Relaxed surfaces of RbCO2 (Pbam)

Miller indices refer to the conventional cell with roughly a = 11.3 Å, b = 6.3 Å, c = 3.6 Å. A slab's termination, or an adsorbate's site, needn't be the most stable one. Unless it was free, the lattice is the bulk crystal's, which may come from another functional.

A (201) slab (16 C, 32 O and 16 Rb atoms), relaxed in r2SCAN:
64
Lattice="6.3052 0 0 0 13.4063 0 0 0 26.8954" pbc="T T F"
Rb 2.841 2.444 8.318
O 3.143 5.305 8.333
Rb 0.311 9.147 8.318
O 0.009 12.008 8.333
O 6.257 2.019 8.584
O 3.201 8.722 8.584
C 2.618 6.381 8.696
C 0.535 13.084 8.696
O 1.385 6.593 8.861
O 1.767 13.297 8.861
C 5.903 0.887 9.01
C 3.555 7.591 9.01
Rb 5.671 4.666 9.419
Rb 3.787 11.369 9.419
O 4.866 0.656 9.688
O 4.591 7.359 9.688
O 3.282 3.273 11.047
O 6.176 9.977 11.047
Rb 2.687 0.474 11.518
Rb 0.466 7.177 11.518
C 2.653 4.218 11.587
O 1.405 4.346 11.636
C 0.5 10.922 11.587
O 1.748 11.049 11.636
O 4.758 5.168 12.344
C 3.517 5.344 12.286
O 4.7 11.871 12.344
C 5.941 12.047 12.286
Rb 5.687 2.405 12.391
Rb 3.771 9.108 12.391
O 2.888 6.332 12.748
O 0.265 13.035 12.748
O 3.418 1.269 14.148
O 6.04 7.972 14.148
Rb 0.618 5.195 14.504
Rb 2.535 11.899 14.504
C 2.788 2.256 14.61
O 1.547 2.432 14.551
C 0.365 8.96 14.61
O 1.605 9.135 14.551
O 4.9 3.254 15.259
C 3.652 3.382 15.309
O 4.557 9.957 15.259
C 5.805 10.085 15.309
Rb 5.839 0.423 15.377
Rb 3.619 7.126 15.377
O 3.023 4.327 15.848
O 0.129 11.03 15.848
O 1.714 0.241 17.207
O 1.439 6.944 17.207
Rb 0.634 2.934 17.477
Rb 2.519 9.637 17.477
C 2.751 0.01 17.886
C 0.402 6.713 17.886
O 4.92 1.007 18.035
O 4.538 7.71 18.035
C 3.688 1.219 18.199
C 5.77 7.922 18.199
O 0.049 5.581 18.311
O 3.104 12.284 18.311
O 3.162 2.295 18.563
Rb 3.464 5.156 18.577
O 6.296 8.998 18.563
Rb 5.994 11.859 18.577

A (111) slab (16 C, 32 O and 16 Rb atoms), relaxed in r2SCAN:
64
Lattice="7.2615 0 0 1.7866 11.7311 0 0 0 26.8348" pbc="T T F"
Rb 2.277 5.087 8.112
O 4.904 6.146 8.354
C 6.124 6.056 8.626
O 8.116 7.442 8.64
O 3.455 10.847 8.636
O 0.288 1.46 8.746
O 6.793 4.989 8.67
Rb 7.869 10.655 8.792
C 2.298 0.129 9.001
C 1.506 1.5 9.009
C 6.906 7.371 8.985
Rb 5.08 2.641 9.103
O 2.166 2.538 9.315
O 3.498 0.169 9.395
O 6.279 8.256 9.616
Rb 3.457 8.267 9.661
O 3.002 5.582 11.06
Rb 7.722 4.173 11.214
O 5.773 0.683 11.384
O 1.593 10.011 11.432
O 4.687 4.165 11.485
C 4.129 5.29 11.536
Rb 5.935 10.003 11.782
C 6.907 0.654 11.914
C 2.183 10.992 11.949
Rb 3.156 1.692 12.026
C 4.92 6.439 12.289
O 7.507 1.634 12.434
O 4.335 7.543 12.417
O 3.311 10.972 12.499
O 6.068 6.154 12.713
Rb 1.439 7.454 12.721
Rb 5.823 3.443 14.114
O 1.194 4.744 14.122
O 5.737 11.657 14.335
O 2.927 3.354 14.418
O 7.016 9.264 14.401
C 2.342 4.458 14.546
Rb 4.106 9.205 14.808
C 7.616 10.243 14.921
C 6.865 11.636 14.885
Rb 1.327 0.895 15.053
C 3.133 5.607 15.299
O 2.574 6.732 15.35
O 5.669 0.886 15.403
O 8.75 10.214 15.451
Rb 6.801 6.725 15.621
O 4.26 5.315 15.775
O 0.982 2.641 17.218
Rb 3.805 2.631 17.174
O 3.764 10.728 17.44
O 5.095 8.36 17.52
Rb 2.182 8.256 17.732
C 7.617 3.526 17.85
C 5.755 9.398 17.826
C 4.963 10.769 17.834
Rb 6.654 0.242 18.043
O 6.974 9.437 18.089
O 3.807 0.051 18.199
O 6.407 3.455 18.194
C 1.138 4.841 18.209
O 7.73 5.909 18.165
O 2.358 4.751 18.481
Rb 4.985 5.811 18.723

A (011) slab (16 C, 32 O and 16 Rb atoms), relaxed in r2SCAN:
64
Lattice="7.2615 0 0 0 11.3065 0 0 0 28.5121" pbc="T T F"
O 5.722 0.592 8.547
Rb 3.164 1.676 8.656
C 6.948 0.657 8.796
O 7.101 9.546 8.848
O 0.371 1.712 8.872
C 0.452 10.607 9.08
Rb 4.306 9.401 9.22
O 1.626 10.709 9.544
Rb 6.166 3.877 9.95
O 1.456 5.087 9.919
O 4.669 6.342 9.869
C 2.673 5 10.179
C 3.489 6.334 10.306
O 3.314 3.925 10.373
Rb 0.008 7.422 10.641
O 2.902 7.307 10.845
O 3.99 0.573 11.303
Rb 1.379 1.738 11.655
C 5.144 0.699 11.778
O 5.347 9.588 11.895
O 5.751 1.782 11.983
C 5.907 10.677 12.176
Rb 2.403 9.66 12.311
O 6.691 5.193 12.655
O 7.016 10.812 12.751
Rb 4.11 3.909 13.155
C 0.544 5.038 13.214
O 1.1 3.939 13.468
O 0.729 7.442 13.485
C 1.32 6.346 13.657
Rb 5.079 7.408 13.737
O 2.46 6.19 14.158
O 2.179 0.537 14.354
Rb 6.822 1.755 14.775
C 3.319 0.693 14.855
O 3.91 1.789 15.027
O 3.539 9.593 15.044
C 4.095 10.692 15.298
Rb 0.529 9.562 15.357
O 4.884 5.159 15.761
O 5.21 10.846 15.857
Rb 2.236 4.006 16.201
C 5.993 5.024 16.336
O 6.149 7.436 16.53
O 6.553 3.935 16.617
C 6.757 6.353 16.734
Rb 3.26 7.391 16.857
O 0.649 6.226 17.209
O 1.737 1.654 17.667
Rb 4.632 1.769 17.871
O 1.326 9.578 18.139
C 1.15 0.681 18.206
C 1.966 10.654 18.333
O 7.232 0.689 18.643
Rb 5.735 9.53 18.562
O 3.183 10.74 18.593
O 3.013 5.056 18.968
Rb 0.333 3.748 19.292
C 4.188 4.954 19.432
O 4.268 7.365 19.64
O 4.799 3.892 19.664
C 4.953 6.31 19.716
Rb 1.475 7.329 19.856
O 6.179 6.246 19.965

A (211) slab (16 C, 32 O and 16 Rb atoms), relaxed in r2SCAN with the first 24 atoms held:
64
Lattice="7.2615 0 0 -3.6883 12.9214 0 0 0 27.5051" pbc="T T F"
C 1.413 12.093 11.759
Rb 5.845 2.837 11.901
O 1.279 4.123 12.003
O 3.245 10.534 12.092
Rb 1.321 0.128 12.19
O 2.915 2.608 12.232
C 2.364 3.71 12.482
O 1.964 12.891 12.56
O -0.178 8.41 13.423
C 3.111 4.669 13.501
O 2.56 5.771 13.751
Rb 4.154 8.251 13.793
O -1.458 10.767 13.891
O 4.195 4.257 13.98
Rb -0.37 5.542 14.082
C 0.374 9.207 14.224
C -0.374 10.579 14.495
Rb 4.058 1.323 14.638
O -0.507 2.609 14.739
O 1.458 9.02 14.829
Rb 3.107 11.536 14.927
O 1.128 1.094 14.969
C 0.577 2.196 15.219
O 0.178 11.377 15.297
Rb 1.08 11.199 8.407
O -1.577 12.421 8.507
O 6.122 0.679 8.611
C -2.798 12.268 8.777
O 3.864 11.177 8.919
C 0.036 0.64 9.041
Rb 0.549 4.311 9.087
Rb 3.5 1.737 9.424
O 3.156 5.374 9.489
O 5.038 4.163 9.568
O 0.593 1.548 9.73
C 4.369 5.219 9.752
O -0.904 6.563 10.085
C 5.152 6.404 10.415
O 1.502 9.861 10.844
Rb -1.466 9.712 10.913
O 0.347 12.3 11.127
Rb 1.67 7.116 11.311
O 4.528 7.095 11.26
C 2.126 10.696 11.541
C 1.364 3.166 16.206
O 5.151 6.871 16.229
O 0.848 4.289 16.415
Rb 2.253 6.795 16.45
O 2.45 2.747 16.688
O 3.848 9.211 16.744
Rb 5.269 4.126 16.817
C -1.466 7.759 16.866
O -0.273 7.68 17.216
C -2.25 9.09 17.224
O 2.453 12.826 17.345
Rb -1.915 12.657 17.444
Rb 1.144 10.202 17.696
O -1.652 9.923 17.933
C 5.512 0.521 18.245
O 4.325 0.286 18.597
C 6.266 1.695 18.957
O 0.229 1.542 19.176
O 5.573 2.716 19.215
Rb 2.79 2.488 19.558
